Relaxed surfaces of LiZr2N3 (Immm)

Miller indices refer to the conventional cell with roughly a = 3.2 Å, b = 4.4 Å, c = 9.9 Å. A slab's termination, or an adsorbate's site, needn't be the most stable one. Unless it was free, the lattice is the bulk crystal's, which may come from another functional.

A (010) slab (5 Li, 15 N and 10 Zr atoms), relaxed in r2SCAN:
30
Lattice="3.2491 0 0 0 9.9027 0 0 0 23.7337" pbc="T T F"
Li 0 0 7.505
N 1.625 4.951 7.475
N 1.625 1.936 7.566
Zr 0 3.328 7.604
Zr 0 6.575 7.604
N 1.625 7.967 7.566
N 0 0 9.692
Zr 1.625 1.581 9.659
N 0 3.109 9.668
Li 1.625 4.951 9.69
N 0 6.793 9.668
Zr 1.625 8.322 9.659
Li 0 0 11.867
N 1.625 1.908 11.867
Zr 0 3.356 11.867
N 1.625 4.951 11.867
Zr 0 6.546 11.867
N 1.625 7.995 11.867
N 0 0 14.041
Li 1.625 4.951 14.043
Zr 1.625 1.581 14.075
N 0 3.109 14.065
N 0 6.793 14.065
Zr 1.625 8.322 14.075
Zr 0 3.328 16.129
Zr 0 6.575 16.129
Li 0 0 16.228
N 1.625 1.936 16.168
N 1.625 7.967 16.168
N 1.625 4.951 16.258

A (103) slab (5 Li, 15 N and 10 Zr atoms), relaxed in r2SCAN:
30
Lattice="4.3668 0 0 -2.1834 6.9476 0 0 0 24.5912" pbc="T T F"
N 0 6.809 7.461
Zr 0 0.163 7.748
Zr 0 4.676 7.686
N 0 2.323 7.821
Li 2.183 2.319 7.785
N 2.183 4.839 7.824
N 0 4.63 9.77
Li 2.183 0.046 9.909
N 0 0.112 9.91
Zr 0 2.38 9.931
Zr 2.183 4.781 9.999
N 2.183 2.626 10.173
N 0 2.294 12.156
Zr 0 0.107 12.264
Zr 2.183 2.502 12.328
Li 0 4.778 12.296
N 2.183 4.778 12.296
N 2.183 0.315 12.435
N 2.183 6.931 14.418
Zr 2.183 4.776 14.593
Zr 2.183 0.229 14.66
N 2.183 2.497 14.681
Li 0 2.563 14.683
N 0 4.926 14.821
Li 0 0.29 16.806
N 2.183 0.286 16.77
Zr 2.183 2.446 16.843
N 2.183 4.717 16.767
Zr 0 4.881 16.905
N 0 2.748 17.13

A (011) slab (8 Li, 24 N and 16 Zr atoms), relaxed in r2SCAN:
48
Lattice="5.65 0 0 -1.8684 6.2238 0 0 0 30.9824" pbc="T T F"
Li 3.197 6.044 7.721
N 2.497 4.205 8.35
N 3.476 0.982 8.354
Zr 1.909 2.275 8.918
Zr 0.896 5.349 9.033
N 0.76 0.233 9.381
N -0.09 3.362 9.575
Zr 4.691 1.426 10.076
Zr 3.738 4.495 10.105
N 2.835 2.543 10.719
N 1.887 5.658 10.785
Li 1.665 0.525 11.546
Li 0.731 3.593 11.535
N -0.418 1.57 12.248
N -1.367 4.68 12.247
Zr 2.532 5.85 12.837
Zr 3.475 2.738 12.856
N 2.533 0.766 13.495
N 1.605 3.869 13.506
Zr 0.671 1.896 14.136
Zr -0.264 5.011 14.143
N 4.558 3.063 14.721
N 3.633 6.181 14.735
Li 3.381 1.016 15.49
Li 2.435 4.122 15.492
N 0.315 5.181 16.247
N 1.258 2.075 16.261
Zr 0.43 0.127 16.839
Zr -0.505 3.242 16.847
N 4.211 1.269 17.476
N 3.283 4.372 17.487
Zr 2.341 2.4 18.126
Zr 1.416 5.512 18.145
N 1.533 0.459 18.735
N 0.584 3.569 18.734
Li 5.085 1.545 19.448
Li 4.151 4.613 19.436
N 2.061 5.704 20.197
N 2.981 2.595 20.264
Zr 2.078 0.644 20.877
Zr 1.125 3.712 20.906
N 0.256 1.777 21.407
N -0.594 4.905 21.601
Zr 3.052 6.013 21.95
Zr 3.907 2.863 22.064
N 3.319 0.934 22.633
N 2.34 4.157 22.629
Li 0.75 5.318 23.261

A (101) slab (5 Li, 15 N and 10 Zr atoms), relaxed in r2SCAN:
30
Lattice="4.3668 0 0 -2.1834 5.2111 0 0 0 29.4404" pbc="T T F"
N 0 0.729 7.478
Zr 2.183 0.409 7.552
N 0 3.977 8.683
Li 2.183 4.069 8.739
N 2.183 1.628 9.167
Zr 0 1.91 9.238
N 0 0.162 10.638
Zr 0 5.004 10.643
N 0 3.131 11.69
Li 2.183 3.164 11.831
N 2.183 0.868 12.53
Zr 0 1.153 12.589
Zr 0 4.158 13.727
N 2.183 4.438 13.768
N 0 2.172 14.72
Li 2.183 2.172 14.72
Zr 0 0.187 15.713
N 0 5.118 15.673
Zr 0 3.192 16.852
N 2.183 3.477 16.91
Li 2.183 1.18 17.609
N 0 1.214 17.751
N 0 4.183 18.802
Zr 2.183 4.552 18.798
Zr 0 2.435 20.202
N 2.183 2.717 20.274
Li 2.183 0.276 20.701
N 0 0.368 20.758
Zr 2.183 3.936 21.889
N 0 3.616 21.962
